Relaxed structures from a DFT study of interstitial Cu in Al2O3 (R-3c)

They can include metastable forms, forms that only their symmetry keeps from distorting, and reference structures, such as a clean host or a free molecule. Many lattices were held, and may come from another functional. Learned potentials proposed many of the starting structures, and made any amorphous part.

A supercell with the defect (76 Al, 1 Cu and 114 O atoms, net moment 1 μB), relaxed in HSE06:
191
Lattice="4.7596 10.9917 -4.3321 7.1393 -9.6178 -4.3321 -11.8989 -1.374 -4.3321" pbc="T T T"
Al 0.017 -0.014 -11.079
Al -2.351 1.375 -10.779
Al 0.005 -2.761 -10.598
Al 2.381 1.375 -10.589
O -3.283 -0.072 -9.852
O -0.924 -4.134 -9.757
O 1.658 -2.869 -9.754
O -0.711 -1.275 -9.778
O 4.035 -1.267 -9.752
O -0.705 1.278 -9.788
O 4.029 1.258 -9.752
O -3.148 2.874 -9.8
O -0.925 4.129 -9.763
O -3.117 -5.389 -9.742
O -3.113 -2.875 -9.75
O 1.469 -0.009 -9.747
O 6.212 -0.003 -9.749
O 1.659 2.864 -9.748
O -3.11 5.389 -9.743
Al -4.767 -5.495 -8.903
Al -0.004 -5.501 -8.906
Al -2.346 -1.429 -8.897
Al 2.396 -1.393 -8.908
Al 7.136 -1.373 -8.906
Al -4.865 2.749 -8.897
Al 4.761 2.74 -8.911
Al 0.021 2.778 -8.893
Al -2.377 6.88 -8.906
Cu -2.656 1.289 -8.516
Al -4.748 -8.239 -8.43
Al -2.388 -4.16 -8.422
Al 2.379 -4.128 -8.424
Al -4.863 -0.048 -8.41
Al 0.05 -0.028 -8.423
Al 4.758 -0.006 -8.43
Al 9.516 -0.009 -8.431
Al 2.412 4.135 -8.426
Al -2.378 4.15 -8.406
Al -4.755 8.241 -8.425
O -3.835 -9.62 -7.587
O -1.654 -8.361 -7.575
O -6.415 -8.341 -7.621
O -4.032 -6.759 -7.58
O 0.724 -6.758 -7.576
O -6.22 -5.493 -7.584
O -1.457 -5.515 -7.582
O 3.304 -5.489 -7.572
O -4.041 -4.24 -7.583
O 0.729 -4.242 -7.583
O 5.492 -4.23 -7.575
O -1.66 -2.72 -7.574
O -6.418 -2.642 -7.582
O 3.124 -2.649 -7.588
O 7.861 -2.631 -7.578
O -3.836 -1.371 -7.588
O 0.962 -1.408 -7.589
O 5.679 -1.373 -7.58
O 10.437 -1.372 -7.584
O -6.49 -0.14 -7.585
O 3.114 -0.12 -7.585
O 7.858 -0.115 -7.596
O -4.443 1.483 -7.565
O 0.739 1.489 -7.584
O 5.482 1.478 -7.6
O 10.272 1.49 -7.633
O 3.309 2.74 -7.587
O 8.066 2.738 -7.626
O -6.336 2.828 -7.567
O -4.041 3.996 -7.581
O 5.485 4.011 -7.59
O 0.809 4.053 -7.566
O -6.413 5.624 -7.586
O -1.645 5.64 -7.584
O 3.122 5.623 -7.586
O -3.837 6.868 -7.583
O 0.926 6.88 -7.584
O -6.403 8.131 -7.592
O -1.653 8.144 -7.589
O -4.033 9.726 -7.58
O -1.492 -0.331 -7.54
O -1.316 2.942 -7.523
Al 7.123 1.372 -6.759
Al -7.14 -6.853 -6.742
Al -2.383 -6.875 -6.737
Al 2.367 -6.856 -6.735
Al -0.003 -2.759 -6.744
Al -4.762 -2.748 -6.742
Al 4.761 -2.747 -6.739
Al 9.51 -2.741 -6.735
Al -7.155 1.39 -6.741
Al 2.386 1.362 -6.743
Al -4.76 5.492 -6.742
Al 0.01 5.51 -6.741
Al 4.761 5.497 -6.742
Al -2.384 9.617 -6.742
Al -2.264 1.42 -6.438
Al 2.363 -9.622 -6.255
Al -4.756 -5.491 -6.26
Al -0.005 -5.498 -6.26
Al -7.154 -1.372 -6.259
Al -2.363 -1.39 -6.254
Al 2.377 -1.388 -6.265
Al 7.135 -1.376 -6.259
Al -4.791 2.744 -6.253
Al 4.739 2.747 -6.274
Al -9.524 2.752 -6.256
Al 0.062 2.805 -6.252
Al -2.375 6.87 -6.263
Al 2.381 6.872 -6.262
Al 7.137 6.869 -6.258
Al 4.763 -5.484 -6.249
O 6.386 2.621 -5.468
O 4.026 -9.735 -5.433
O 1.647 -8.13 -5.415
O 6.417 -8.13 -5.43
O -0.919 -6.872 -5.413
O 3.833 -6.864 -5.43
O -3.102 -5.602 -5.423
O 1.649 -5.607 -5.415
O 6.414 -5.605 -5.412
O -5.487 -4.003 -5.418
O -0.725 -4.018 -5.411
O 4.032 -4.01 -5.41
O 1.462 -2.757 -5.416
O -8.064 -2.748 -5.416
O -3.304 -2.744 -5.416
O 6.212 -2.747 -5.416
O -10.247 -1.491 -5.409
O -5.488 -1.475 -5.426
O -0.718 -1.504 -5.386
O 4.022 -1.497 -5.419
O -7.881 0.109 -5.412
O 1.651 0.105 -5.421
O 6.389 0.103 -5.411
O -10.443 1.374 -5.411
O -5.711 1.381 -5.38
O 3.827 1.367 -5.423
O -7.888 2.634 -5.402
O 1.672 2.64 -5.409
O -5.489 4.233 -5.41
O 4.016 4.242 -5.432
O -0.709 4.257 -5.385
O -3.296 5.491 -5.421
O 1.461 5.51 -5.409
O 6.196 5.508 -5.423
O -0.728 6.767 -5.417
O 4.024 6.771 -5.413
O 1.649 8.357 -5.418
O 6.412 8.355 -5.419
O 3.836 9.614 -5.416
O -3.071 0.106 -5.347
O -0.853 1.416 -5.334
O -3.122 2.643 -5.348
Al 4.758 -8.244 -4.652
Al -2.379 -4.119 -4.576
Al 2.379 -4.122 -4.572
Al -9.52 -0.004 -4.571
Al -4.768 0.002 -4.567
Al 0.025 -0.017 -4.551
Al 4.721 -0.018 -4.575
Al -2.371 4.142 -4.555
Al 2.381 4.13 -4.569
Al 4.763 8.254 -4.575
Al 2.372 -6.865 -4.097
Al 0 -2.756 -4.092
Al 4.757 -2.751 -4.091
Al -4.76 -2.743 -4.095
Al -7.148 1.373 -4.088
Al 2.38 1.377 -4.089
Al 0.006 5.503 -4.088
Al 4.71 5.536 -4.093
Al -2.386 1.373 -3.953
O 3.107 -5.383 -3.256
O 3.277 -0.018 -3.256
O 3.074 5.398 -3.253
O 0.924 -4.121 -3.249
O -1.652 -2.859 -3.248
O 3.109 -2.864 -3.247
O -4.037 -1.261 -3.248
O 0.729 -1.27 -3.242
O -6.222 -0.002 -3.244
O -1.446 -0.005 -3.219
O -4.045 1.263 -3.22
O 0.742 1.254 -3.235
O -1.647 2.869 -3.217
O 3.096 2.864 -3.247
O 0.92 4.122 -3.245
Al -2.385 -1.387 -2.406
Al 2.377 -1.384 -2.405
Al 0.016 2.75 -2.403
Al 0.011 -0.008 -1.916
